Relaxed structures: In0.5Al0.125Ga0.375As/In0.625Al0.375P on InP(001)

Each layer is strained to the substrate's lattice, and an alloy is one quasirandom cell.

A superlattice of the two layers (Al10As24Ga7In31P24), relaxed in r2SCAN:
96
Lattice="8.3226 0 0 0 8.3226 0 0 0 34.1731" pbc="T T T"
Al 4.169 4.18 0.773
In 8.312 4.174 0.817
In 4.17 8.309 0.82
In 8.308 8.302 0.771
As 2.2 4.163 2.2
As 2.064 0.006 2.322
As 6.122 4.249 2.261
As 6.253 8.23 2.382
In 2.121 2.127 3.808
In 6.206 2.118 3.788
In 2.116 6.204 3.801
Ga 6.205 6.198 3.755
As 8.207 6.135 5.172
As 8.319 2.191 5.299
As 4.281 6.245 5.285
As 4.17 2.079 5.415
Ga 4.198 4.199 6.676
Ga 8.28 4.203 6.665
Al 4.2 8.289 6.684
In 8.282 8.287 6.673
As 2.076 4.266 7.958
As 6.241 4.166 8.072
As 2.186 8.215 8.057
As 6.133 0.003 8.171
Ga 2.114 6.207 9.443
In 2.114 2.111 9.462
Ga 6.21 2.114 9.47
Ga 6.213 6.215 9.457
As 0.002 6.245 10.733
As 4.164 6.125 10.84
As 8.214 2.069 10.85
As 4.274 2.191 10.958
In 8.28 4.199 12.336
In 4.198 8.28 12.329
Al 4.201 4.199 12.356
In 8.271 8.276 12.37
As 2.176 4.165 13.712
As 2.092 0.002 13.835
As 6.144 4.278 13.854
As 6.213 8.205 13.975
In 2.124 2.123 15.326
In 6.202 2.116 15.343
In 2.117 6.205 15.329
Ga 6.198 6.202 15.38
As 8.237 6.22 16.739
As 0.009 2.095 16.821
As 4.155 2.179 16.946
As 4.24 6.141 16.863
Al 4.168 4.178 18.339
In 8.316 4.182 18.35
In 4.167 8.3 18.347
In 8.317 8.298 18.319
P 2.197 4.186 19.677
P 6.125 4.166 19.675
P 2.074 8.305 19.789
P 6.249 8.319 19.787
In 2.122 2.117 21.183
In 6.206 2.116 21.172
In 2.122 6.21 21.225
In 6.206 6.207 21.182
P 8.311 2.196 22.585
P 8.304 6.13 22.602
P 4.18 2.081 22.705
P 4.187 6.243 22.723
Al 4.197 0.004 23.932
In 8.275 0.005 23.919
Al 4.196 4.158 23.921
Al 8.287 4.159 23.909
P 2.079 4.161 25.046
P 2.187 0.001 25.163
P 6.242 4.159 25.228
P 6.124 0.002 25.343
In 2.118 2.118 26.541
Al 6.211 2.114 26.542
In 2.118 6.205 26.54
Al 6.211 6.209 26.543
P 8.221 2.072 27.811
P 8.222 6.251 27.816
P 4.271 2.199 27.925
P 4.27 6.125 27.93
In 4.2 0.004 29.255
In 8.284 0.003 29.289
Al 4.202 4.159 29.277
In 8.287 4.158 29.252
P 2.182 4.151 30.558
P 6.144 4.159 30.638
P 2.098 0.011 30.68
P 6.223 0.003 30.762
In 2.123 2.12 32.115
In 6.209 2.121 32.143
In 2.121 6.203 32.073
In 6.207 6.203 32.134
P 0.003 2.098 33.533
P 0.017 6.219 33.496
P 4.147 6.146 33.617
P 4.168 2.178 33.654
